Relaxed structures: Pm-3m TbMg(100) on I-42m Cu2ZnGeSe4(001)

2 cells of TbMg(100) on 1 of Cu2ZnGeSe4(001), with [01-1] along [100]; the film is strained by +3.8% and +3.8% in the plane and −4.1% along its normal. The learned potential PET-MAD placed the film on the substrate, for up to three pairs of terminations. DFT then relaxed up to 6 Å on each side of the interface, with the rest of the substrate held and the rest of the film rigid, and the same atoms of each slab alone.

The interface (8 Cu, 4 Ge, 8 Mg, 16 Se, 8 Tb and 4 Zn atoms), relaxed in r2SCAN+rVV10:
48
Lattice="5.5615 0 0 0 5.5615 0 0 0 48" pbc="T T F"
Cu 2.776 0.016 6.591
Se 4.402 1.509 6.78
Se 1.171 4.062 6.781
Zn 2.779 2.779 8.192
Ge 5.56 5.56 8.252
Se 1.375 1.36 9.69
Se 4.185 4.201 9.69
Cu 2.781 0 11.032
Cu 0 2.781 11.032
Se 4.144 1.417 12.377
Se 1.417 4.144 12.377
Zn 0 0 13.816
Ge 2.781 2.781 13.816
Se 1.417 1.417 15.255
Se 4.144 4.144 15.255
Cu 2.781 0 16.6
Cu 0 2.781 16.6
Se 4.198 1.363 17.945
Se 1.363 4.198 17.945
Ge 0 0 19.384
Zn 2.781 2.781 19.384
Se 1.363 1.363 20.823
Se 4.198 4.198 20.823
Cu 2.887 0.088 22.16
Cu 0.087 2.887 22.163
Se 4.133 1.581 23.524
Se 1.585 4.133 23.523
Zn 5.285 5.281 24.376
Ge 2.445 2.444 25.202
Se 4.115 4.101 26.143
Cu 2.888 2.845 27.753
Se 0.405 0.361 27.877
Tb 3.134 0.179 28.493
Tb 0.217 3.092 28.481
Mg 3.024 2.982 30.431
Mg 0.302 0.258 30.555
Tb 3.071 0.206 32.326
Tb 0.248 3.027 32.323
Mg 0.269 0.225 34.126
Mg 3.049 3.006 34.126
Tb 3.049 0.225 35.941
Tb 0.269 3.006 35.941
Mg 0.27 0.225 37.736
Mg 3.051 3.006 37.736
Tb 3.05 0.223 39.574
Tb 0.269 3.004 39.574
Mg 0.272 0.222 41.41
Mg 3.053 3.002 41.41

The strained slab of Pm-3m TbMg(100) alone (8 Mg and 8 Tb atoms), relaxed in r2SCAN+rVV10:
16
Lattice="5.5615 0 0 0 5.5615 0 0 0 25.92" pbc="T T F"
Tb 3.078 0.252 6.673
Tb 0.298 3.035 6.673
Mg 0.297 0.254 8.393
Mg 3.079 3.032 8.393
Tb 3.078 0.251 10.186
Tb 0.298 3.035 10.185
Mg 0.297 0.253 12.008
Mg 3.078 3.033 12.008
Tb 3.078 0.253 13.823
Tb 0.297 3.033 13.823
Mg 0.299 0.253 15.618
Mg 3.079 3.034 15.618
Tb 3.079 0.251 17.456
Tb 0.298 3.031 17.456
Mg 0.301 0.249 19.292
Mg 3.082 3.03 19.292

The interface (8 Cu, 4 Ge, 8 Mg, 16 Se, 8 Tb and 4 Zn atoms), relaxed in r2SCAN+rVV10:
48
Lattice="5.5615 0 0 0 5.5615 0 0 0 48" pbc="T T F"
Cu 2.776 0.016 6.517
Se 4.402 1.509 6.706
Se 1.171 4.062 6.707
Zn 2.779 2.779 8.118
Ge 5.56 5.56 8.178
Se 1.375 1.36 9.616
Se 4.185 4.201 9.616
Cu 2.781 0 10.958
Cu 0 2.781 10.958
Se 4.144 1.417 12.302
Se 1.417 4.144 12.302
Zn 0 0 13.742
Ge 2.781 2.781 13.742
Se 1.417 1.417 15.181
Se 4.144 4.144 15.181
Cu 2.781 0 16.526
Cu 0 2.781 16.526
Se 4.198 1.363 17.87
Se 1.363 4.198 17.87
Ge 0 0 19.31
Zn 2.781 2.781 19.31
Se 1.363 1.363 20.749
Se 4.198 4.198 20.749
Cu 5.507 2.707 22.109
Cu 2.685 5.479 22.099
Se 4.017 1.412 23.441
Se 1.401 4.039 23.49
Zn 0.389 0.434 24.405
Ge 3.206 3.18 25.028
Se 1.578 1.535 26.194
Cu 0.853 3.074 27.875
Se 4.776 4.85 28.063
Mg 1.508 0.309 28.552
Mg 3.442 2.807 28.712
Tb 3.958 0.164 30.653
Tb 0.977 3.03 30.695
Mg 1.136 0.228 32.475
Mg 3.789 2.968 32.471
Tb 3.852 0.215 34.265
Tb 1.072 2.996 34.265
Mg 1.072 0.215 36.081
Mg 3.852 2.996 36.081
Tb 3.852 0.216 37.907
Tb 1.071 2.997 37.907
Mg 1.075 0.217 39.728
Mg 3.855 2.998 39.728
Tb 3.854 0.214 41.463
Tb 1.073 2.995 41.463

The strained slab of Pm-3m TbMg(100) alone (8 Mg and 8 Tb atoms), relaxed in r2SCAN+rVV10:
16
Lattice="5.5615 0 0 0 5.5615 0 0 0 25.92" pbc="T T F"
Mg 1.073 0.206 6.6
Mg 3.854 2.987 6.6
Tb 3.853 0.207 8.471
Tb 1.073 2.987 8.471
Mg 1.072 0.207 10.298
Mg 3.853 2.988 10.298
Tb 3.852 0.207 12.096
Tb 1.072 2.988 12.096
Mg 1.072 0.207 13.912
Mg 3.852 2.988 13.912
Tb 3.852 0.208 15.737
Tb 1.071 2.988 15.737
Mg 1.075 0.209 17.558
Mg 3.855 2.99 17.558
Tb 3.854 0.206 19.294
Tb 1.073 2.986 19.294
